Relaxed surfaces of Zr5NiSb3 (P63/mcm)

Miller indices refer to the conventional cell with roughly a = 8.5 Å, c = 5.7 Å. A slab's termination, or an adsorbate's site, needn't be the most stable one. Unless it was free, the lattice is the bulk crystal's, which may come from another functional.

A (10-10) slab with Sb4 beyond the crystal's formula (4 Ni, 16 Sb and 20 Zr atoms), relaxed in PBEsol:
40
Lattice="5.7262 0 0 0 8.5259 0 0 0 31.418" pbc="T T F"
Sb 4.295 1.83 7.733
Sb 1.432 6.696 7.733
Sb 1.432 2.547 9.007
Sb 4.295 5.979 9.007
Zr 0 0 9.567
Zr 2.863 0 9.567
Zr 4.295 3.298 10.207
Zr 1.432 5.228 10.207
Sb 4.295 0.947 12.003
Zr 1.432 2.074 11.955
Zr 4.295 6.452 11.955
Sb 1.432 7.578 12.003
Ni 0 4.263 12.1
Ni 2.863 4.263 12.1
Zr 4.295 3.127 13.936
Zr 1.432 5.399 13.936
Zr 0 0 14.479
Zr 2.863 0 14.479
Sb 1.432 2.615 14.859
Sb 4.295 5.911 14.859
Sb 4.295 1.648 16.559
Sb 1.432 6.878 16.559
Zr 0 4.263 16.939
Zr 2.863 4.263 16.939
Zr 1.432 1.136 17.482
Zr 4.295 7.39 17.482
Ni 0 0 19.318
Ni 2.863 0 19.318
Sb 1.432 3.315 19.415
Sb 4.295 5.21 19.415
Zr 4.295 2.189 19.463
Zr 1.432 6.337 19.463
Zr 1.432 0.965 21.211
Zr 4.295 7.561 21.211
Zr 0 4.263 21.851
Zr 2.863 4.263 21.851
Sb 4.295 1.716 22.411
Sb 1.432 6.81 22.411
Sb 1.432 2.433 23.685
Sb 4.295 6.093 23.685

A (10-10) slab with NiSb3Zr beyond the crystal's formula (8 Ni, 24 Sb and 36 Zr atoms), relaxed in PBEsol:
68
Lattice="5.7262 0 0 0 17.0519 0 0 0 28.1167" pbc="T T F"
Sb 4.295 6.056 7.354
Sb 1.432 10.991 7.36
Sb 1.432 2.898 7.834
Sb 4.295 14.149 7.875
Zr 2.864 8.523 8.032
Zr 5.725 8.523 8.032
Zr 1.432 5.705 8.307
Zr 4.295 11.335 8.282
Zr 4.295 3.371 8.554
Zr 1.432 13.668 8.581
Ni 0.197 4.244 10.168
Ni 2.667 4.244 10.168
Ni 3.075 12.795 10.166
Ni 5.514 12.795 10.166
Sb 4.295 0.987 10.323
Sb 1.432 16.06 10.336
Zr 4.295 6.372 10.355
Sb 1.432 7.625 10.439
Sb 4.295 9.441 10.442
Zr 1.432 10.686 10.37
Zr 1.432 1.933 10.503
Zr 4.295 15.11 10.548
Zr 4.295 3.233 12.158
Zr 1.432 5.335 12.247
Zr 1.432 13.814 12.166
Zr 4.295 11.731 12.262
Zr 2.865 0.005 12.812
Zr 5.724 0.005 12.812
Zr 0.002 8.526 12.858
Zr 2.861 8.526 12.858
Sb 4.295 5.938 13.246
Sb 1.432 2.602 13.267
Sb 1.432 11.112 13.284
Sb 4.295 14.459 13.32
Sb 4.295 1.677 14.833
Sb 4.295 10.187 14.85
Sb 1.432 15.382 14.796
Sb 1.432 6.851 14.87
Zr 2.865 4.263 15.259
Zr 5.724 4.263 15.259
Zr 0.002 12.784 15.305
Zr 2.861 12.784 15.305
Zr 1.432 1.058 15.854
Zr 4.295 7.454 15.87
Zr 1.432 9.556 15.959
Zr 4.295 16.027 15.95
Zr 4.295 10.856 17.614
Zr 1.432 14.73 17.569
Zr 4.295 2.103 17.746
Sb 1.432 3.348 17.675
Sb 4.295 5.164 17.678
Zr 1.432 6.417 17.762
Sb 1.432 11.802 17.794
Sb 4.295 13.781 17.781
Ni 3.06 8.544 17.948
Ni 5.53 8.544 17.948
Ni 0.212 17.045 17.951
Ni 2.651 17.045 17.951
Zr 4.295 16.173 19.535
Zr 1.432 9.418 19.563
Zr 1.432 1.454 19.835
Zr 4.295 7.084 19.81
Zr 0.001 4.266 20.084
Zr 2.862 4.266 20.084
Sb 1.432 15.692 20.242
Sb 4.295 9.891 20.283
Sb 4.295 1.798 20.757
Sb 1.432 6.733 20.763

A (10-10) slab with Sb8Zr2 beyond the crystal's formula (8 Ni, 32 Sb and 42 Zr atoms), relaxed in PBEsol:
82
Lattice="8.5259 0 0 0 11.4523 0 0 0 33.3562" pbc="T T F"
Zr 1.007 10.022 7.864
Sb 1.407 1.336 8.451
Sb 1.405 7.253 8.451
Sb 6.851 10.024 8.519
Sb 6.781 4.284 8.676
Sb 5.97 1.495 10.048
Sb 5.968 7.097 10.048
Sb 2.619 4.297 10.058
Sb 2.634 10.019 10.169
Zr 0.07 2.855 10.489
Zr 0.067 5.734 10.488
Zr 8.494 8.609 10.592
Zr 8.495 11.433 10.593
Zr 5.383 10.016 11.04
Zr 3.211 1.46 11.071
Zr 3.213 7.131 11.08
Zr 5.269 4.302 11.193
Ni 4.27 8.607 12.949
Ni 4.272 11.434 12.937
Sb 0.969 1.441 12.984
Zr 6.467 1.434 12.965
Ni 4.248 2.781 13.015
Zr 2.113 4.295 12.973
Sb 7.607 4.295 12.96
Ni 4.246 5.808 13.029
Sb 0.964 7.149 12.985
Zr 6.463 7.156 12.963
Zr 2.046 10.021 13.011
Sb 7.549 10.021 13.014
Zr 3.169 1.41 14.881
Zr 5.376 4.293 14.854
Zr 3.156 7.179 14.894
Zr 5.337 10.021 14.884
Zr 0.006 2.864 15.439
Zr 0.002 5.725 15.442
Zr 8.524 0.003 15.452
Zr 8.519 8.587 15.456
Sb 5.925 1.437 15.85
Sb 2.619 4.299 15.844
Sb 5.917 7.152 15.852
Sb 2.596 10.017 15.868
Sb 1.667 1.435 17.488
Sb 6.872 4.3 17.504
Sb 1.644 7.154 17.513
Sb 6.864 10.015 17.506
Zr 4.27 2.865 17.901
Zr 4.261 5.728 17.914
Zr 4.257 8.588 17.917
Zr 4.265 11.45 17.905
Zr 7.452 1.431 18.472
Zr 1.107 4.274 18.463
Zr 7.413 7.159 18.502
Zr 1.094 10.042 18.475
Zr 2.217 1.431 20.345
Sb 5.24 1.432 20.342
Ni 0.017 5.645 20.327
Ni 0.015 8.671 20.341
Ni 8.517 0.019 20.419
Ni 8.518 2.845 20.407
Sb 3.299 4.304 20.371
Zr 6.326 4.297 20.393
Zr 2.15 7.158 20.383
Sb 5.182 7.157 20.396
Sb 3.294 10.012 20.373
Zr 6.322 10.018 20.392
Zr 7.52 7.151 22.163
Zr 7.406 1.436 22.317
Zr 1.05 4.322 22.276
Zr 1.052 9.993 22.285
Zr 4.294 0.019 22.763
Zr 4.295 2.843 22.764
Zr 4.196 5.719 22.868
Zr 4.193 8.597 22.868
Sb 1.629 1.433 23.187
Sb 6.821 4.355 23.308
Sb 1.644 7.155 23.298
Sb 6.819 9.958 23.308
Sb 6.008 7.168 24.68
Sb 5.938 1.428 24.837
Sb 2.858 4.199 24.905
Sb 2.856 10.116 24.906
Zr 3.256 1.431 25.492

A (10-10) slab with Sb2 beyond the crystal's formula (4 Ni, 14 Sb and 20 Zr atoms), relaxed in PBEsol:
38
Lattice="5.7262 0 0 0 8.5259 0 0 0 31.418" pbc="T T F"
Sb 4.295 1.73 7.683
Sb 1.432 2.516 9.004
Sb 4.295 5.98 9.078
Zr 2.888 8.5 9.636
Zr 5.701 8.5 9.636
Zr 4.295 3.253 10.145
Zr 1.432 5.294 10.139
Zr 1.432 2.073 11.941
Sb 4.295 0.971 12.024
Ni 0.003 4.278 12.014
Ni 2.86 4.278 12.014
Zr 4.295 6.452 12.04
Sb 1.432 7.554 12.02
Zr 4.295 3.172 13.925
Zr 1.432 5.359 13.918
Zr 2.864 0.003 14.481
Zr 5.725 0.003 14.481
Sb 1.432 2.604 14.862
Sb 4.295 5.926 14.896
Sb 1.432 6.863 16.522
Sb 4.295 1.659 16.556
Zr 0.001 4.26 16.937
Zr 2.862 4.26 16.937
Zr 1.432 1.091 17.493
Zr 4.295 7.43 17.5
Sb 1.432 3.292 19.394
Sb 4.295 5.235 19.398
Zr 1.432 6.337 19.378
Ni 2.866 8.511 19.404
Ni 5.724 8.511 19.404
Zr 4.295 2.19 19.477
Zr 1.432 1.01 21.273
Zr 4.295 7.495 21.279
Zr 0.025 4.289 21.782
Zr 2.838 4.289 21.782
Sb 1.432 6.809 22.34
Sb 4.295 1.747 22.414
Sb 1.432 2.533 23.735

A (10-10) slab with Sb2 beyond the crystal's formula (8 Ni, 26 Sb and 40 Zr atoms), relaxed in PBEsol:
74
Lattice="5.7262 0 0 0 17.0519 0 0 0 31.418" pbc="T T F"
Sb 4.295 1.744 7.684
Sb 1.432 2.527 8.999
Sb 4.295 6.036 9.038
Sb 1.432 11.03 9.058
Sb 4.295 14.479 9.094
Zr 2.888 17.017 9.614
Zr 5.701 17.017 9.614
Zr 2.865 8.534 9.7
Zr 5.724 8.534 9.7
Zr 4.295 3.285 10.137
Zr 1.432 5.329 10.136
Zr 4.295 11.694 10.126
Zr 1.432 13.816 10.121
Zr 1.432 2.073 11.932
Sb 4.295 0.97 11.996
Ni 0.01 4.298 11.99
Ni 2.853 4.298 11.99
Zr 4.295 6.473 12.015
Zr 1.432 10.598 12.034
Ni 2.871 12.771 11.955
Ni 5.718 12.771 11.955
Zr 4.295 14.962 12.05
Sb 1.432 16.068 12.002
Sb 1.432 7.556 12.063
Sb 4.295 9.509 12.07
Zr 4.295 3.173 13.892
Zr 1.432 5.35 13.929
Zr 4.295 11.725 13.943
Zr 1.432 13.859 13.9
Zr 2.864 8.534 14.51
Zr 5.725 8.534 14.51
Zr 0 17.047 14.455
Zr 2.863 17.047 14.455
Sb 1.432 2.591 14.845
Sb 4.295 5.926 14.879
Sb 1.432 11.133 14.911
Sb 4.295 14.458 14.91
Sb 4.295 1.656 16.507
Sb 1.432 6.863 16.539
Sb 1.432 15.383 16.508
Sb 4.295 10.198 16.573
Zr 0.001 4.255 16.908
Zr 2.862 4.255 16.908
Zr 0 12.794 16.963
Zr 2.863 12.794 16.963
Zr 1.432 1.064 17.475
Zr 4.295 7.439 17.489
Zr 1.432 9.616 17.526
Zr 4.295 15.982 17.518
Sb 1.432 3.279 19.347
Zr 4.295 2.191 19.384
Sb 4.295 5.233 19.355
Zr 1.432 6.316 19.403
Ni 2.874 8.491 19.428
Ni 5.716 8.491 19.428
Sb 1.432 11.819 19.422
Sb 4.295 13.772 19.416
Zr 1.432 14.879 19.368
Ni 0.008 0.018 19.463
Ni 2.855 0.018 19.463
Zr 4.295 10.716 19.486
Zr 1.432 1.095 21.292
Zr 4.295 7.46 21.282
Zr 1.432 9.504 21.281
Zr 4.295 16.025 21.297
Zr 0.002 4.255 21.718
Zr 2.861 4.255 21.718
Zr 0.025 12.824 21.804
Zr 2.838 12.824 21.804
Sb 1.432 15.362 22.324
Sb 4.295 1.759 22.36
Sb 1.432 6.753 22.38
Sb 4.295 10.262 22.419
Sb 1.432 11.045 23.734

A (10-10) slab (4 Ni, 12 Sb and 20 Zr atoms), relaxed in PBEsol:
36
Lattice="5.7262 0 0 0 8.5259 0 0 0 28.1167" pbc="T T F"
Sb 1.432 2.515 7.399
Sb 4.295 6.011 7.399
Zr 0 0 8.027
Zr 2.863 0 8.027
Zr 4.295 3.2 8.469
Zr 1.432 5.326 8.469
Ni 0 4.263 10.283
Ni 2.863 4.263 10.283
Sb 4.295 0.98 10.394
Zr 1.432 2.071 10.371
Zr 4.295 6.455 10.371
Sb 1.432 7.546 10.394
Zr 4.295 3.199 12.258
Zr 1.432 5.327 12.258
Zr 0 0 12.836
Zr 2.863 0 12.836
Sb 1.432 2.594 13.242
Sb 4.295 5.932 13.242
Sb 4.295 1.669 14.875
Sb 1.432 6.857 14.875
Zr 0 4.263 15.281
Zr 2.863 4.263 15.281
Zr 1.432 1.064 15.859
Zr 4.295 7.462 15.859
Zr 4.295 2.192 17.746
Sb 1.432 3.283 17.723
Sb 4.295 5.243 17.723
Zr 1.432 6.334 17.746
Ni 0 0 17.833
Ni 2.863 0 17.833
Zr 1.432 1.063 19.648
Zr 4.295 7.463 19.648
Zr 0 4.263 20.089
Zr 2.863 4.263 20.089
Sb 4.295 1.748 20.718
Sb 1.432 6.778 20.718

A (10-10) slab with Sb16Zr18 beyond the crystal's formula (4 Ni, 28 Sb and 38 Zr atoms), relaxed in PBEsol:
70
Lattice="8.5259 0 0 0 11.4523 0 0 0 29.7673" pbc="T T F"
Sb 5.153 1.43 7.564
Sb 3.325 4.388 7.609
Sb 5.231 7.16 7.591
Sb 3.322 9.934 7.614
Zr 2.35 7.162 7.746
Zr 7.251 1.433 9.497
Zr 1.162 4.415 9.525
Zr 7.442 7.158 9.451
Zr 1.16 9.903 9.531
Zr 4.228 2.868 9.95
Zr 4.227 11.449 9.955
Sb 1.583 1.434 10.125
Zr 4.252 5.752 10.072
Zr 4.251 8.567 10.075
Sb 6.859 10.014 10.147
Sb 6.862 4.303 10.15
Sb 1.65 7.158 10.453
Sb 5.865 1.433 12.039
Sb 5.953 7.157 12.036
Sb 2.619 4.281 12.054
Sb 2.62 10.036 12.059
Zr 8.508 0.009 12.384
Zr 8.51 2.853 12.385
Zr 8.515 5.7 12.417
Zr 8.512 8.62 12.416
Zr 3.091 1.426 12.96
Zr 5.396 4.305 12.98
Zr 5.4 10.012 12.989
Zr 3.19 7.168 13.054
Ni 4.236 2.821 14.843
Ni 4.263 0 14.884
Sb 0.927 1.421 14.875
Zr 6.451 1.427 14.875
Zr 2.07 4.291 14.882
Sb 7.592 4.284 14.885
Ni 4.263 5.726 14.884
Sb 0.934 7.169 14.883
Zr 6.455 7.161 14.885
Ni 4.289 8.631 14.925
Zr 2.075 10.025 14.893
Sb 7.599 10.031 14.892
Zr 5.336 4.284 16.713
Zr 3.126 1.44 16.778
Zr 3.13 7.148 16.787
Zr 5.435 10.026 16.807
Zr 0.011 5.753 17.35
Zr 0.014 2.833 17.352
Zr 0.016 8.599 17.382
Zr 0.018 11.443 17.384
Sb 5.906 1.417 17.708
Sb 2.573 4.295 17.731
Sb 5.907 7.171 17.714
Sb 2.661 10.02 17.729
Sb 6.876 4.294 19.314
Sb 1.667 1.438 19.62
Sb 1.664 7.149 19.617
Sb 6.943 10.019 19.642
Zr 4.275 2.885 19.693
Zr 4.274 5.7 19.695
Zr 4.299 0.003 19.812
Zr 4.298 8.584 19.817
Zr 7.366 1.55 20.237
Zr 7.364 7.037 20.242
Zr 1.084 4.294 20.316
Zr 1.275 10.019 20.27
Zr 6.176 4.29 22.022
Sb 5.204 1.519 22.154
Sb 3.295 4.293 22.176
Sb 5.201 7.065 22.158
Sb 3.373 10.022 22.203

A (10-10) slab with Sb8Zr10 beyond the crystal's formula (2 Ni, 14 Sb and 20 Zr atoms), relaxed in PBEsol:
36
Lattice="5.7262 0 0 0 8.5259 0 0 0 29.7673" pbc="T T F"
Sb 1.432 3.034 7.439
Sb 4.295 5.416 7.553
Zr 4.295 2.619 7.708
Zr 1.432 1.114 9.539
Zr 4.295 7.4 9.499
Zr 2.887 4.239 9.986
Zr 5.702 4.239 9.986
Sb 1.432 6.851 10.159
Sb 4.295 1.617 10.36
Sb 1.432 2.623 12.048
Sb 4.295 5.913 12.026
Zr 0.01 8.512 12.418
Zr 2.853 8.512 12.418
Zr 4.295 3.155 13.008
Zr 1.432 5.391 12.962
Sb 4.295 0.944 14.879
Zr 1.432 2.071 14.891
Ni 0 4.263 14.884
Ni 2.863 4.263 14.884
Zr 4.295 6.455 14.877
Sb 1.432 7.582 14.888
Zr 4.295 3.135 16.805
Zr 1.432 5.371 16.759
Zr 2.873 0.014 17.349
Zr 5.716 0.014 17.349
Sb 1.432 2.612 17.741
Sb 4.295 5.903 17.719
Sb 1.432 6.909 19.407
Sb 4.295 1.675 19.608
Zr 0.024 4.287 19.781
Zr 2.839 4.287 19.781
Zr 4.295 7.412 20.228
Zr 1.432 1.126 20.269
Zr 1.432 5.907 22.059
Sb 1.432 3.11 22.214
Sb 4.295 5.492 22.328

A (10-10) slab with Sb16Zr22 beyond the crystal's formula (4 Ni, 28 Sb and 42 Zr atoms), relaxed in PBEsol:
74
Lattice="8.5259 0 0 0 11.4523 0 0 0 29.7673" pbc="T T F"
Sb 5.593 1.433 7.33
Sb 5.44 7.16 7.431
Sb 3.112 4.291 7.532
Sb 3.113 10.024 7.531
Zr 6 4.251 7.722
Zr 2.478 7.157 7.732
Zr 6.005 10.067 7.723
Zr 7.387 1.431 9.527
Zr 1.075 4.351 9.487
Zr 7.463 7.157 9.461
Zr 1.072 9.966 9.484
Zr 4.264 2.884 9.929
Zr 4.264 11.431 9.929
Zr 4.269 5.738 9.975
Zr 4.268 8.579 9.974
Sb 1.64 1.432 10.133
Sb 6.881 4.284 10.387
Sb 1.649 7.159 10.416
Sb 6.879 10.031 10.388
Sb 5.884 1.432 12.038
Sb 2.611 4.282 12.012
Sb 5.935 7.158 12.02
Sb 2.608 10.034 12.009
Zr 0.005 0.015 12.414
Zr 0.009 2.847 12.416
Zr 0.005 5.719 12.438
Zr 0.002 8.599 12.438
Zr 3.119 1.426 12.94
Zr 5.358 4.306 13.008
Zr 3.189 7.166 13.018
Zr 5.353 10.01 13.011
Ni 4.246 2.836 14.849
Ni 4.263 0 14.884
Sb 0.955 1.424 14.882
Zr 6.455 1.431 14.892
Zr 2.068 4.294 14.878
Sb 7.572 4.287 14.882
Ni 4.263 5.726 14.884
Sb 0.953 7.166 14.886
Zr 6.458 7.159 14.889
Ni 4.28 8.617 14.918
Zr 2.07 10.022 14.876
Sb 7.571 10.029 14.885
Zr 5.337 4.286 16.749
Zr 3.173 1.443 16.757
Zr 3.168 7.147 16.759
Zr 5.407 10.027 16.827
Zr 8.524 2.854 17.33
Zr 8.521 5.734 17.329
Zr 8.517 8.605 17.351
Zr 8.52 11.437 17.353
Sb 2.591 4.294 17.748
Sb 2.642 10.021 17.729
Sb 5.918 1.418 17.758
Sb 5.915 7.17 17.756
Sb 1.647 1.421 19.379
Sb 6.877 4.294 19.351
Sb 1.645 7.168 19.38
Sb 6.886 10.021 19.634
Zr 4.262 0.022 19.839
Zr 4.258 2.873 19.793
Zr 4.257 5.714 19.793
Zr 4.262 8.568 19.839
Zr 1.139 10.021 20.24
Zr 7.454 1.487 20.284
Zr 1.063 4.295 20.306
Zr 7.451 7.101 20.281
Zr 2.521 1.385 22.045
Zr 6.048 4.295 22.035
Zr 2.526 7.202 22.046
Sb 5.413 1.429 22.236
Sb 5.414 7.161 22.235
Sb 3.086 4.293 22.336
Sb 2.933 10.02 22.438

A (10-10) slab with Sb8Zr12 beyond the crystal's formula (2 Ni, 14 Sb and 22 Zr atoms), relaxed in PBEsol:
38
Lattice="5.7262 0 0 0 8.5259 0 0 0 29.7673" pbc="T T F"
Sb 1.432 3.141 7.394
Sb 4.295 5.385 7.394
Zr 4.295 2.365 7.741
Zr 1.432 6.161 7.741
Zr 1.432 1.068 9.433
Zr 4.295 7.458 9.433
Zr 0 4.263 9.924
Zr 2.863 4.263 9.924
Sb 4.295 1.643 10.416
Sb 1.432 6.883 10.416
Sb 1.432 2.601 11.996
Sb 4.295 5.925 11.996
Zr 0 0 12.438
Zr 2.863 0 12.438
Zr 4.295 3.184 13.001
Zr 1.432 5.342 13.001
Sb 4.295 0.964 14.884
Zr 1.432 2.073 14.884
Ni 0 4.263 14.884
Ni 2.863 4.263 14.884
Zr 4.295 6.453 14.884
Sb 1.432 7.562 14.884
Zr 4.295 3.184 16.766
Zr 1.432 5.342 16.766
Zr 0 0 17.329
Zr 2.863 0 17.329
Sb 1.432 2.601 17.771
Sb 4.295 5.925 17.771
Sb 4.295 1.643 19.351
Sb 1.432 6.883 19.351
Zr 0 4.263 19.843
Zr 2.863 4.263 19.843
Zr 1.432 1.068 20.335
Zr 4.295 7.458 20.335
Zr 4.295 2.365 22.026
Zr 1.432 6.161 22.026
Sb 1.432 3.141 22.373
Sb 4.295 5.385 22.373
